Relaxed surfaces of PrBr2C12 (Imma)

Miller indices refer to the conventional cell with roughly a = 7.4 Å, b = 8.5 Å, c = 14.2 Å. A slab's termination, or an adsorbate's site, needn't be the most stable one. Unless it was free, the lattice is the bulk crystal's, which may come from another functional.

A (001) slab (8 Br, 48 C and 4 Pr atoms), relaxed in r2SCAN+rVV10 with the first 29 atoms held:
60
Lattice="7.4114 0 0 0 8.5362 0 0 0 27.1646" pbc="T T F"
Br 1.853 4.429 11.306
Br 5.559 4.429 11.306
Br 1.853 8.375 11.306
Br 5.559 8.375 11.306
Pr 3.706 6.402 12.397
C 1.225 0.708 14.786
C 3.706 0.707 14.781
C 6.186 0.708 14.786
C 0 1.418 14.775
C 2.461 1.425 14.768
C 4.95 1.425 14.768
C 2.461 2.843 14.768
C 4.95 2.843 14.768
C 0 2.85 14.775
C 1.225 3.56 14.786
C 3.706 3.561 14.781
C 6.186 3.56 14.786
C 1.225 4.977 14.814
C 3.706 4.976 14.819
C 6.186 4.977 14.814
C 0 5.686 14.825
C 2.461 5.693 14.832
C 4.95 5.693 14.832
C 0 7.118 14.825
C 2.461 7.111 14.832
C 4.95 7.111 14.832
C 1.225 7.828 14.814
C 3.706 7.829 14.819
C 6.186 7.828 14.814
C 0 0.719 7.81
C 2.473 0.714 7.783
C 4.938 0.714 7.783
C 1.237 1.426 7.801
C 3.706 1.421 7.785
C 6.174 1.426 7.801
C 1.237 2.842 7.801
C 3.706 2.847 7.785
C 6.174 2.842 7.801
C 0 3.549 7.81
C 2.473 3.555 7.783
C 4.938 3.555 7.783
C 0 4.969 7.794
C 2.478 4.974 7.772
C 4.934 4.974 7.772
C 1.243 5.689 7.774
C 3.706 5.688 7.765
C 6.169 5.689 7.774
C 1.243 7.115 7.774
C 3.706 7.116 7.765
C 6.169 7.115 7.774
C 0 7.835 7.794
C 2.478 7.83 7.772
C 4.934 7.83 7.772
Pr 0 6.402 10.244
Pr 3.706 2.134 17.217
Pr 0 2.134 17.408
Br 1.874 0.148 18.335
Br 5.537 0.148 18.335
Br 1.874 4.12 18.335
Br 5.537 4.12 18.335

A (123) slab (16 Br, 96 C and 8 Pr atoms), relaxed in r2SCAN+rVV10 with the first 40 atoms held:
120
Lattice="8.9877 0 0 -2.0579 16.9808 0 0 0 27.0547" pbc="T T F"
Br 0.501 4.994 11.969
C 5.275 2.065 12.086
C 5.12 3.485 12.094
C 4.767 6.328 12.104
C 4.584 7.745 12.09
C 4.224 10.553 12.068
C 4.041 11.97 12.054
C 3.688 14.812 12.064
C 3.533 16.233 12.072
Br -0.681 13.304 12.188
C 4.58 1.269 13.03
C 3.573 9.762 13.048
C 3.198 12.593 13.036
C 3.015 14.018 13.027
C 2.682 16.842 13.026
C 4.256 4.106 13.059
C 4.094 5.533 13.067
C 3.75 8.357 13.057
Br 7.961 8.044 13.418
Pr -0.006 10.776 13.481
Pr 5.758 13.62 13.573
Br 6.779 16.353 13.637
C 3.717 1.883 13.988
C 3.555 3.31 13.996
C 3.23 6.147 14.025
C 3.07 7.554 14.029
C 2.738 10.379 14.028
C 2.555 11.804 14.019
C 2.179 14.635 14.007
C 2.002 16.04 13.998
Br 6.433 11.093 14.866
C 3.043 1.088 14.951
C 2.69 3.931 14.961
C 2.535 5.351 14.969
C 2.219 8.164 14.983
C 2.064 9.584 14.991
C 1.712 12.427 15.001
C 1.528 13.844 14.986
C 1.168 16.652 14.965
Br 7.309 2.422 15.085
Br 3.57 3.301 7.979
C 7.162 11.012 8.277
C 6.98 12.241 8.257
C 6.669 15.269 8.262
C 6.633 16.565 8.298
C 7.916 6.729 8.418
C 7.76 8.02 8.397
Pr 1.816 0.952 8.473
C 8.55 2.502 8.462
C 8.377 3.798 8.518
Br 1.481 15.789 8.813
C 6.57 10.1 9.149
C 6.189 12.984 9.128
C 7.814 0.246 9.218
C 7.163 5.851 9.23
C 6.787 8.702 9.178
C 6.05 14.387 9.151
C 7.719 1.654 9.267
C 7.388 4.46 9.271
Br 2.616 7.031 9.324
C 6.091 7.91 10.145
C 5.702 10.736 10.097
C 5.524 12.152 10.087
C 5.227 15.004 10.138
C 6.837 2.256 10.2
C 6.663 3.662 10.188
C 6.275 6.487 10.157
C 5.058 16.416 10.15
Pr 2.958 4.442 10.555
Pr 0.046 7.547 10.614
Br 0.95 10.3 10.786
C 6.272 0.045 11.119
C 6.122 1.452 11.132
C 5.792 4.285 11.134
C 5.603 5.696 11.128
C 5.24 8.533 11.111
C 5.052 9.939 11.091
C 4.689 12.77 11.067
C 4.541 14.194 11.088
Br 1.855 1.759 11.202
C 2.207 1.72 15.926
C 2.018 3.131 15.921
Br 5.955 5.657 15.853
C 1.688 5.964 15.922
C 1.538 7.371 15.936
C 0.513 15.864 15.944
C 1.212 10.203 15.967
C 1.063 11.627 15.987
C 0.7 14.458 15.963
Br 4.802 14.097 16.269
Pr 5.707 16.849 16.441
Pr 4.852 2.974 16.5
C 1.535 0.929 16.897
C 1.147 3.755 16.867
C 0.973 5.16 16.855
C 0.694 7.981 16.904
C 0.526 9.393 16.917
C -0.338 16.487 16.91
C 0.228 12.245 16.967
C 0.05 13.661 16.957
Br 5.195 0.385 17.73
C 0.648 1.565 17.825
C 0.422 2.956 17.784
C 0.092 5.762 17.788
C -0.004 7.17 17.836
C -0.297 10.01 17.904
C -0.436 11.413 17.926
C -0.817 14.297 17.906
C -1.034 15.694 17.877
Br 4.272 8.607 18.242
C 8.421 3.618 18.537
C 8.882 0.687 18.637
C 8.248 4.914 18.592
Pr 5.995 6.465 18.582
C 6.98 16.376 18.658
C -0.88 7.832 18.757
C -0.917 9.128 18.793
C -1.228 12.156 18.798
C -1.41 13.385 18.778
Br 4.24 4.115 19.076

A (114) slab (16 Br, 96 C and 8 Pr atoms), relaxed in r2SCAN+rVV10 with the first 43 atoms held:
120
Lattice="11.3047 0 0 4.0656 13.195 0 0 0 27.4608" pbc="T T F"
C 10.767 1.315 11.724
C 6.983 1.339 11.785
Pr 6.47 9.689 11.939
C 1.885 0.929 11.987
C 9.409 0.924 11.984
C 0.533 0.526 12.217
C 4.294 0.552 12.268
Br 6.745 6.828 12.439
C 6.714 0.14 12.512
C 2.954 0.156 12.503
Br 12.641 6.648 12.551
C 13.201 12.916 12.719
C 9.441 12.95 12.765
C 4.325 12.532 12.975
C 11.85 12.532 12.98
C 14.272 12.127 13.212
C 6.751 12.17 13.261
C 5.393 11.765 13.498
C 9.173 11.765 13.492
C 11.582 11.347 13.708
C 7.822 11.381 13.753
Br 4.316 4.454 13.921
Br 10.212 4.275 14.033
C 14.003 10.946 13.97
C 10.243 10.962 13.96
C 12.663 10.55 14.205
C 5.119 10.576 14.256
Pr 10.487 1.413 14.534
C 3.768 10.173 14.486
C 7.548 10.178 14.488
C 6.19 9.787 14.749
C 9.974 9.763 14.688
Pr 1.611 4.942 14.902
C 8.616 9.372 14.948
C 12.396 9.377 14.95
C 3.5 9 15.232
C 11.045 8.974 15.181
Br 1.886 2.08 15.403
Br 7.782 1.901 15.515
C 5.921 8.588 15.476
C 13.466 8.604 15.466
C 4.582 8.203 15.729
C 8.342 8.168 15.683
Br 9.732 12.234 7.259
Br 9.18 1.577 7.425
C 5.881 7.647 8.123
C 4.702 7.294 8.261
C 8.398 7.49 8.421
C 7.089 7.01 8.476
C 4.271 6.083 8.823
C 10.764 7.141 8.803
Pr 9.836 9.482 8.797
C 9.435 6.617 8.853
C 13.193 6.703 8.935
Pr 7.246 0.612 9.033
C 2.898 5.744 9.115
C 6.75 5.702 9.053
C 11.839 6.274 9.105
C 5.39 5.271 9.231
C 9.149 5.319 9.391
C 7.811 4.887 9.531
Br 7.116 11.062 9.547
C 11.562 4.94 9.617
C 2.666 4.47 9.762
C 10.225 4.507 9.827
Br 12.274 11.281 9.835
C 1.318 4.094 10.028
C 5.113 4.054 9.96
C 3.749 3.664 10.213
C 7.534 3.668 10.226
C 6.182 3.27 10.462
C 9.956 3.292 10.507
C 1.061 2.888 10.734
C 8.607 2.898 10.745
C 3.485 2.478 10.966
C 11.028 2.501 10.985
C 2.144 2.095 11.222
C 5.909 2.096 11.237
Br 3.778 9.134 11.166
C 4.557 1.704 11.483
C 8.335 1.722 11.512
Pr 4.01 6.255 11.529
Br 9.398 8.958 11.586
C 6.991 7.795 15.956
C 10.772 7.802 15.95
C 9.42 7.401 16.195
C 13.203 7.437 16.24
C 4.32 7.029 16.476
C 11.848 7.044 16.485
C 2.976 6.649 16.739
C 6.725 6.619 16.704
Br 14.68 12.757 16.744
C 5.384 6.227 16.96
C 9.147 6.246 16.986
Br 9.152 12.588 17.102
C 7.802 5.848 17.21
C 11.575 5.874 17.261
C 2.707 5.437 17.463
C 10.221 5.487 17.499
Pr 9.479 9.829 17.629
C 5.112 5.011 17.658
C 12.656 5.079 17.739
Pr 7.904 0.106 17.914
C 3.766 4.585 17.874
C 7.529 4.655 17.929
C 6.19 4.216 18.107
C 9.948 4.277 18.192
C 8.609 3.868 18.399
C 12.404 3.851 18.432
C 3.472 3.293 18.52
C 11.054 3.474 18.622
C 5.916 2.902 18.653
Br 12.061 10.392 18.717
C 4.589 2.491 18.751
C 2.117 2.971 18.805
C 7.005 2.055 19.013
C 8.295 2.582 18.97
C 9.465 1.743 19.225
C 10.623 2.266 19.155
Br 7.696 8.96 19.47

A (013) slab (12 Br, 72 C and 6 Pr atoms), relaxed in r2SCAN+rVV10:
90
Lattice="7.4114 0 0 3.7057 14.587 0 0 0 27.1242" pbc="T T F"
Br 1.836 4.671 5.679
Br 5.575 4.671 5.679
Pr 3.706 5.132 7.826
Pr 7.411 5.249 7.874
C 6.168 7.423 8.406
C 8.655 7.423 8.406
C 3.706 7.481 8.403
C 2.466 8.135 8.61
C 4.945 8.135 8.61
C 7.411 8.114 8.619
C 2.463 9.504 9.058
C 4.948 9.504 9.058
C 7.411 9.497 9.062
C 3.706 10.158 9.297
C 6.182 10.167 9.295
C 8.641 10.167 9.295
Br 1.851 3.808 9.646
Br 5.561 3.808 9.646
C 3.706 11.49 9.818
C 6.184 11.491 9.826
C 8.639 11.491 9.826
C 4.95 12.143 10.104
C 7.411 12.141 10.121
C 9.873 12.143 10.104
C 4.949 13.419 10.746
C 7.411 13.421 10.745
C 9.874 13.419 10.746
C 3.706 14.041 11.095
C 6.182 14.047 11.083
C 8.64 14.047 11.083
C 2.472 0.691 11.784
C 4.939 0.691 11.784
C 7.411 0.682 11.807
C 3.706 1.301 12.138
C 1.237 1.293 12.155
C 6.174 1.293 12.155
Pr 3.706 11.556 12.579
Br 5.538 9.293 12.721
Br 9.285 9.293 12.721
C 1.236 2.515 12.868
C 3.706 2.522 12.858
C 6.176 2.515 12.868
C 2.471 3.131 13.213
C 4.94 3.131 13.213
C 7.411 3.128 13.217
C 2.471 4.362 13.911
C 4.94 4.362 13.911
C 7.411 4.365 13.907
C 3.706 4.971 14.266
C 6.176 4.978 14.256
C 8.647 4.978 14.256
Br 5.579 12.787 14.404
Br 9.244 12.787 14.404
Pr 7.411 10.523 14.545
C 3.706 6.192 14.986
C 6.174 6.2 14.969
C 8.649 6.2 14.969
C 2.472 6.802 15.34
C 4.939 6.802 15.34
C 7.411 6.811 15.317
C 2.477 8.033 16.041
C 4.935 8.033 16.041
C 7.411 8.039 16.029
C 3.706 8.659 16.379
C 6.168 8.66 16.378
C 8.654 8.66 16.378
C 3.706 9.939 17.003
C 6.167 9.937 17.021
C 8.656 9.937 17.021
C 4.933 10.589 17.298
C 7.411 10.59 17.307
C 9.89 10.589 17.298
Br 1.851 3.685 17.478
Br 5.561 3.685 17.478
C 4.935 11.913 17.829
C 7.411 11.922 17.827
C 9.887 11.913 17.829
C 3.706 12.583 18.062
C 6.169 12.576 18.067
C 8.654 12.576 18.067
C 6.172 13.945 18.514
C 8.651 13.945 18.514
C 3.706 13.965 18.505
C 3.706 0.012 18.721
C 1.244 0.07 18.719
C 6.168 0.07 18.719
Pr 7.411 2.244 19.25
Pr 3.706 2.361 19.298
Br 1.836 2.822 21.445
Br 5.575 2.822 21.445

A (114) slab (16 Br, 96 C and 8 Pr atoms), relaxed in r2SCAN+rVV10 with the first 44 atoms held:
120
Lattice="11.3047 0 0 4.0656 13.195 0 0 0 27.4204" pbc="T T F"
Br 9.968 0.753 11.69
C 8.35 7.246 11.739
C 4.591 7.262 11.729
Br 4.559 0.574 11.802
C 7.011 6.85 11.974
C 10.771 6.875 12.025
C 9.42 6.473 12.255
C 13.2 6.478 12.257
Pr 8.9 10.907 12.303
C 4.321 6.062 12.457
C 11.842 6.087 12.517
Pr 7.264 1.241 12.671
C 2.964 5.671 12.717
C 6.744 5.676 12.719
C 5.392 5.273 12.949
C 9.152 5.299 13.001
C 7.813 4.903 13.235
C 11.573 4.887 13.245
Br 11.604 11.575 13.172
Br 6.196 11.395 13.284
C 2.689 4.468 13.452
C 10.234 4.502 13.498
C 1.338 4.084 13.713
C 5.118 4.084 13.708
C 3.761 3.679 13.945
C 7.544 3.722 13.993
C 6.187 3.317 14.23
C 9.966 3.317 14.225
C 1.071 2.899 14.44
C 8.615 2.934 14.486
C 3.491 2.498 14.703
C 11.036 2.514 14.693
Br 9.175 9.201 14.654
Br 3.766 9.022 14.766
C 2.152 2.102 14.937
C 5.912 2.128 14.989
C 4.561 1.726 15.219
C 8.341 1.73 15.221
Pr 4.041 6.16 15.267
C 10.767 1.315 15.421
C 6.983 1.339 15.481
Pr 6.47 9.689 15.635
C 1.885 0.929 15.683
C 9.409 0.924 15.681
Br 2.737 6.799 7.826
C 5.904 13.1 8.07
C 10.72 0.545 8.2
C 8.388 12.743 8.295
C 9.477 0.124 8.43
C 4.62 12.847 8.37
Br 9.641 5.41 8.469
C 7.053 12.419 8.453
C 9.478 12.07 8.816
C 10.823 12.51 8.762
C 13.203 12.036 8.902
C 4.323 11.604 9.055
C 11.852 11.638 9.108
C 6.75 11.2 9.234
Pr 9.675 2.429 9.256
C 14.284 11.21 9.299
C 5.406 10.807 9.495
C 9.186 10.804 9.493
Pr 12.202 5.929 9.612
C 7.825 10.409 9.716
C 11.598 10.387 9.748
Br 1.212 3.148 10.043
C 10.253 9.99 9.966
C 14.017 10.006 10.006
C 5.133 9.613 10.234
C 12.673 9.608 10.237
Br 7.002 3.048 10.441
C 3.789 9.224 10.494
C 7.546 9.204 10.458
C 6.198 8.818 10.719
C 9.973 8.801 10.716
C 8.619 8.412 10.962
C 12.402 8.442 11.004
C 3.52 8.05 11.243
C 11.047 8.043 11.25
C 5.932 7.639 11.47
C 13.479 7.667 11.512
Br 12.426 6.919 15.639
C 0.535 0.548 15.95
C 4.301 0.551 15.974
Br 6.743 6.801 16.006
C 6.72 0.149 16.218
C 2.958 0.163 16.215
C 13.209 12.946 16.447
C 9.448 12.952 16.472
C 4.332 12.572 16.726
C 11.864 12.556 16.689
C 6.761 12.177 16.983
C 14.286 12.178 16.964
C 9.192 11.747 17.189
C 5.402 11.787 17.232
Br 9.586 4.654 17.345
C 11.603 11.348 17.378
C 7.836 11.366 17.446
Br 3.252 4.557 17.479
C 10.267 10.922 17.612
C 14.017 10.968 17.663
C 12.679 10.542 17.815
C 5.12 10.569 17.954
Pr 10.538 2.126 18.128
C 3.776 10.143 18.123
C 7.569 10.126 18.145
C 10.035 9.637 18.221
C 12.41 9.245 18.359
C 6.197 9.734 18.402
Pr 12.072 6.362 18.455
C 11.082 8.743 18.51
C 8.68 9.286 18.498
C 3.495 8.82 18.634
C 13.462 8.364 18.696
C 4.539 7.942 19.01
C 5.836 8.43 18.999
C 8.248 8.121 19.158
C 7.061 7.822 19.342
Br 8.575 1.162 19.701
Br 12.061 3.651 19.999

A (103) slab (12 Br, 72 C and 6 Pr atoms), relaxed in r2SCAN+rVV10 with the first 36 atoms held:
90
Lattice="8.5362 0 0 -4.2681 13.1309 0 0 0 27.424" pbc="T T F"
Br 4.429 0.291 11.74
Br 8.375 0.291 11.74
C 0.707 6.846 11.724
C 3.561 6.846 11.724
C -0.707 6.866 11.756
C 4.976 6.866 11.756
C -1.425 5.82 12.429
C 1.425 5.785 12.375
C 2.843 5.785 12.375
C 5.693 5.82 12.429
C 0.708 4.749 13.048
C 3.56 4.749 13.048
C -0.708 4.764 13.072
C 4.977 4.764 13.072
Pr 2.134 12.433 13.649
C 1.418 3.705 13.691
C 2.85 3.705 13.691
C 5.686 3.732 13.733
C 7.118 3.732 13.733
Br 0.161 10.284 13.712
Br 4.107 10.284 13.712
Pr 2.134 8.135 13.775
C -0.708 2.689 14.376
C 0.708 2.674 14.352
C 3.56 2.674 14.352
C 4.977 2.689 14.376
C 1.425 1.618 14.995
C 2.843 1.618 14.995
C 5.693 1.652 15.049
C 7.111 1.652 15.049
C 0.707 0.571 15.668
C 3.561 0.571 15.668
C 4.976 0.591 15.7
C 7.829 0.591 15.7
Br 0.161 7.147 15.684
Br 4.107 7.147 15.684
Br -1.801 6.716 7.511
C 0.653 0.038 8.124
C 3.692 13.109 8.129
C -2.754 12.14 8.595
C 2.78 12.147 8.591
C -1.372 12.158 8.614
C 1.396 12.189 8.622
Br 3.269 4.04 8.887
Pr 4.221 1.035 9.004
C -3.545 11.032 9.124
C 3.569 11.031 9.118
C 0.733 11.051 9.149
C -0.707 11.038 9.151
Br 6.843 2.786 9.56
Pr 5.717 5.341 9.606
C -2.839 9.963 9.73
C -1.415 9.962 9.74
C 1.433 9.964 9.726
C 2.858 9.96 9.717
C -0.705 8.913 10.379
C 0.713 8.911 10.362
C 3.569 8.909 10.355
C 4.983 8.912 10.366
C 1.425 7.869 11.016
C 2.847 7.871 11.018
C -1.418 7.889 11.063
C 5.698 7.89 11.062
C -2.839 12.678 16.361
C -1.418 12.679 16.36
C 1.425 12.698 16.406
C 2.847 12.697 16.404
C -0.705 11.654 17.042
C -3.554 11.655 17.055
C 0.713 11.656 17.06
C 3.569 11.658 17.066
C -2.839 10.604 17.691
C -1.415 10.606 17.682
C 1.433 10.603 17.696
C 2.858 10.606 17.704
Pr 1.452 2.099 17.815
Br 2.577 4.655 17.871
C -0.707 9.53 18.272
C 0.733 9.517 18.275
C 3.569 9.537 18.304
C 4.991 9.536 18.299
Pr -0.048 6.404 18.419
Br -0.999 3.397 18.532
C -1.372 8.41 18.81
C 1.396 8.38 18.802
C 2.779 8.421 18.833
C 5.782 8.429 18.83
C 4.921 7.402 19.305
C 3.692 7.462 19.3
Br 2.463 0.72 19.91

A (213) slab (16 Br, 96 C and 8 Pr atoms), relaxed in r2SCAN+rVV10 with the first 45 atoms held:
120
Lattice="8.9877 0 0 -3.9362 17.913 0 0 0 26.5369" pbc="T T F"
C 1.136 12.754 11.209
Br 2.029 0.348 11.399
C 7.28 3.197 11.436
Br 4.555 9.305 11.399
C 1.655 15.154 11.449
Pr 3.88 12.142 11.495
C -1.217 5.605 11.655
C 2.19 17.537 11.696
C 6.629 2.03 11.909
C -0.678 8 11.921
C 7.097 4.443 12.111
C -0.167 10.406 12.164
C -1.379 6.849 12.354
C 0.301 12.819 12.366
C -0.84 9.244 12.62
C 0.804 15.225 12.579
Pr 3.05 2.707 12.78
C -0.35 11.652 12.839
C 1.339 17.608 12.826
Br 2.375 5.544 12.876
Br 4.901 14.501 12.876
C 0.124 14.052 13.04
C 5.794 2.094 13.066
C 6.253 4.512 13.272
C 0.644 16.453 13.265
C 5.12 0.932 13.522
C 6.744 6.924 13.499
C 5.611 3.345 13.749
C -1.704 9.316 13.756
C 6.07 5.762 13.955
C -1.184 11.718 13.981
Br 0.501 2.312 14.145
Br 3.027 11.269 14.145
Pr -0.174 5.149 14.241
C 6.589 8.162 14.195
C -0.71 14.118 14.182
C -1.864 10.544 14.442
C -0.22 16.525 14.401
C 4.256 1.007 14.667
C -1.361 12.951 14.655
C 4.767 3.414 14.91
C -0.893 15.363 14.857
C 5.235 5.826 15.112
C -0.381 17.77 15.1
C 4.094 2.252 15.366
Br 5.119 0.188 7.059
Br 6.849 8.012 7.741
C 0.617 0.244 8.235
C 1.16 2.712 8.339
C 1.529 5.208 8.501
C 4.769 17.122 8.508
Pr 2.987 1.038 8.58
C 1.861 7.744 8.607
C 4.662 15.616 8.55
C 0.295 1.638 8.668
C 2.319 10.214 8.712
C 0.857 4.054 8.847
C 2.933 12.646 8.943
C 1.34 6.521 8.975
C 1.71 9.016 9.128
C 3.505 15.129 9.183
C 2.201 11.457 9.329
C 3.725 17.453 9.423
C 8.263 1.865 9.645
C 2.778 13.87 9.574
C -0.151 4.242 9.876
Pr -2.015 9.6 9.91
Br -2.533 12.357 9.86
C 3.056 16.309 9.858
C 7.541 0.757 10.081
C 0.392 6.644 10.107
Br 4.068 3.371 10.178
C 8.108 3.112 10.296
C 0.85 9.086 10.321
C -0.327 5.497 10.527
C 1.307 11.52 10.507
C 1.83 13.944 10.73
C 0.204 7.901 10.777
C 0.671 10.335 10.994
C 2.292 16.327 11.002
C 6.752 0.807 11.239
Br 0.984 7.851 14.983
C 5.68 8.228 15.326
C 6.22 10.625 15.541
C 4.61 4.647 15.562
C 4.979 7.052 15.786
C -2.246 13.038 15.761
C 5.467 9.481 15.976
C -1.778 15.452 15.963
C 6.023 11.881 16.159
C -1.281 17.861 16.202
C -2.47 14.292 16.404
C 3.204 2.307 16.459
C 3.754 4.683 16.632
C -1.99 16.712 16.591
C 2.446 1.19 16.87
C 4.006 7.148 16.884
Br -0.917 5.416 16.951
C 4.433 9.601 16.991
C 3.062 3.549 17.05
Br 1.832 15.137 17.1
C 5.009 12.005 17.159
C 3.31 5.842 17.333
C 3.685 8.422 17.394
C 5.525 14.416 17.44
C 4.152 10.908 17.526
Br 6.313 1.215 17.574
C -2.967 16.856 17.627
Pr 1.342 7.69 17.834
C 4.744 13.265 17.777
C 1.44 1.385 17.918
C 5.26 15.702 18.001
C 2.089 3.907 18.052
C 2.249 5.425 18.213
C 0.662 0.212 18.269
C 1.386 2.763 18.369
Pr 2.478 12.64 18.469
Br 0.558 10.298 19.024
Pr 3.422 16.947 18.964
Br 2.751 14.541 20.733

A (114) slab (16 Br, 96 C and 8 Pr atoms), relaxed in r2SCAN+rVV10 with the first 44 atoms held:
120
Lattice="11.3047 0 0 4.0656 13.195 0 0 0 27.4638" pbc="T T F"
Br 9.418 5.321 11.565
C 11.87 11.597 11.737
C 4.326 11.623 11.788
C 6.754 11.225 12.02
C 14.279 11.22 12.018
Pr 9.693 2.46 12.066
C 9.18 10.809 12.22
C 5.397 10.834 12.28
Pr 12.123 5.988 12.434
C 7.823 10.418 12.48
C 11.602 10.423 12.482
C 10.251 10.02 12.712
C 14.011 10.046 12.763
Br 1.093 3.127 12.935
Br 6.989 2.947 13.047
C 5.127 9.634 13.008
C 12.672 9.65 12.998
C 7.548 9.215 13.215
C 3.788 9.25 13.261
C 6.197 8.831 13.476
C 9.977 8.831 13.47
C 8.62 8.426 13.708
C 12.403 8.47 13.756
C 3.521 8.064 13.988
C 11.045 8.064 13.993
C 5.93 7.646 14.203
C 13.474 7.681 14.249
Br 9.968 0.753 14.417
Br 4.559 0.574 14.529
C 8.35 7.246 14.466
C 4.591 7.262 14.456
C 7.011 6.85 14.7
C 10.771 6.875 14.752
C 9.42 6.473 14.982
C 13.2 6.478 14.984
Pr 8.9 10.907 15.03
C 4.321 6.062 15.184
C 11.842 6.087 15.244
Pr 7.264 1.241 15.398
C 2.964 5.671 15.444
C 6.744 5.676 15.446
C 5.392 5.273 15.676
C 9.152 5.299 15.727
Br 11.604 11.575 15.899
Br 7.744 11.573 7.49
C 9.112 4.3 8.246
Br 3.567 9.795 8.241
C 3.438 4.791 8.338
C 7.94 3.967 8.451
C 11.635 4.063 8.457
C 10.326 3.657 8.581
C 4.804 4.639 8.61
C 2.752 3.568 8.666
C 1.384 3.218 8.825
C 5.04 3.254 8.989
C 3.748 2.668 9.103
C 7.486 2.833 9.134
C 9.968 2.39 9.261
Pr 3.936 6.854 9.275
Pr 6.023 10.624 9.34
C 6.138 2.458 9.376
C 1.09 1.95 9.476
C 8.597 2.008 9.532
C 11.044 1.563 9.712
C 3.485 1.489 9.756
Br 6.749 7.949 9.893
C 2.134 1.12 9.968
C 5.903 1.192 10.032
C 8.332 0.779 10.245
Br 12.382 7.668 10.157
C 4.577 0.742 10.267
C 6.98 0.391 10.495
C 10.763 0.364 10.469
C 5.938 13.169 10.748
C 13.474 13.165 10.718
C 4.589 12.783 11.005
C 8.379 12.772 10.998
C 10.791 12.387 11.227
C 7.025 12.399 11.264
C 9.455 11.992 11.482
C 13.211 11.988 11.49
Br 3.646 5.44 11.841
Br 6.072 11.456 15.623
C 7.811 4.908 15.974
C 11.568 4.904 15.982
C 2.693 4.497 16.2
C 10.232 4.509 16.236
C 1.339 4.124 16.466
C 5.129 4.112 16.458
C 3.78 3.727 16.716
C 7.548 3.731 16.745
C 6.194 3.337 16.995
C 9.977 3.31 16.969
C 8.625 2.922 17.219
C 1.076 2.958 17.197
Br 8.641 9.227 17.307
C 11.054 2.509 17.432
C 3.518 2.58 17.496
Br 2.969 8.946 17.571
C 2.167 2.212 17.707
C 5.913 2.138 17.752
C 8.36 1.693 17.932
C 4.562 1.751 17.988
C 10.819 1.243 18.088
Pr 3.695 6.272 18.124
C 6.989 1.31 18.203
Pr 5.782 10.042 18.189
C 9.471 0.867 18.33
C 1.904 1.033 18.36
C 0.613 0.447 18.475
C 4.268 0.483 18.639
C 2.901 0.133 18.798
C 6.631 0.044 18.883
C 4.914 12.257 18.853
C 9.388 12.833 19.007
C 13.082 12.929 19.013
C 6.28 12.104 19.126
Br 6.151 7.101 19.222
C 11.91 12.596 19.218
Br 1.974 5.322 19.974

A (103) slab (12 Br, 72 C and 6 Pr atoms), relaxed in r2SCAN+rVV10 with the first 34 atoms held:
90
Lattice="8.5362 0 0 -4.2681 13.1309 0 0 0 26.7732" pbc="T T F"
C 1.425 7.893 11.05
C 2.843 7.893 11.05
Br 4.429 0.291 11.74
Br 8.375 0.291 11.74
C 0.707 6.846 11.724
C 3.561 6.846 11.724
C -0.707 6.866 11.756
C 4.976 6.866 11.756
C -1.425 5.82 12.429
C 1.425 5.785 12.375
C 2.843 5.785 12.375
C 5.693 5.82 12.429
C 0.708 4.749 13.048
C 3.56 4.749 13.048
C -0.708 4.764 13.072
C 4.977 4.764 13.072
Pr 2.134 12.433 13.649
C 1.418 3.705 13.691
C 2.85 3.705 13.691
C 5.686 3.732 13.733
C 7.118 3.732 13.733
Br 0.161 10.284 13.712
Br 4.107 10.284 13.712
Pr 2.134 8.135 13.775
C -0.708 2.689 14.376
C 0.708 2.674 14.352
C 3.56 2.674 14.352
C 4.977 2.689 14.376
C 1.425 1.618 14.995
C 2.843 1.618 14.995
C 5.693 1.652 15.049
C 7.111 1.652 15.049
C 4.976 0.591 15.7
C 7.829 0.591 15.7
Br -0.058 6.886 7.724
Br 4.326 6.886 7.724
C 0.613 0.004 8.066
C 3.655 0.004 8.066
C 4.932 0.087 8.091
C 7.872 0.087 8.091
C 1.429 12.093 8.531
C 2.839 12.093 8.531
C -2.836 12.135 8.589
C -1.433 12.135 8.589
C 0.706 11.025 9.136
C 3.562 11.025 9.136
Pr 6.402 5.861 9.179
C -3.559 11.055 9.184
C -0.71 11.055 9.184
Br -0.219 3.598 9.636
Br 4.487 3.598 9.636
Pr 6.402 1.451 9.769
C -2.845 10.009 9.828
C -1.423 10.009 9.828
C 1.423 9.966 9.753
C 2.845 9.966 9.753
C 0.71 8.943 10.418
C 3.558 8.943 10.418
C -0.71 8.963 10.454
C 4.978 8.963 10.454
C -1.421 7.926 11.118
C 5.689 7.926 11.118
Br 0.206 6.946 15.575
Br 4.062 6.946 15.575
C 0.707 0.564 15.654
C 3.561 0.564 15.654
C -2.843 12.641 16.317
C -1.425 12.641 16.317
C 1.425 12.69 16.387
C 2.843 12.69 16.387
C -3.562 11.631 17.023
C -0.706 11.631 17.023
C 0.707 11.638 17.036
C 3.561 11.638 17.036
Pr 2.134 1.804 17.618
C -2.848 10.564 17.641
C -1.42 10.564 17.641
C 1.421 10.566 17.635
C 2.847 10.566 17.635
Pr 2.134 6.14 17.67
Br 0.137 3.743 18.156
Br 4.131 3.743 18.156
C -0.674 9.48 18.202
C 0.732 9.45 18.171
C 3.536 9.45 18.171
C 4.942 9.48 18.202
C 1.449 8.271 18.494
C 2.819 8.271 18.494
C -2.752 8.474 18.686
C -1.516 8.474 18.686
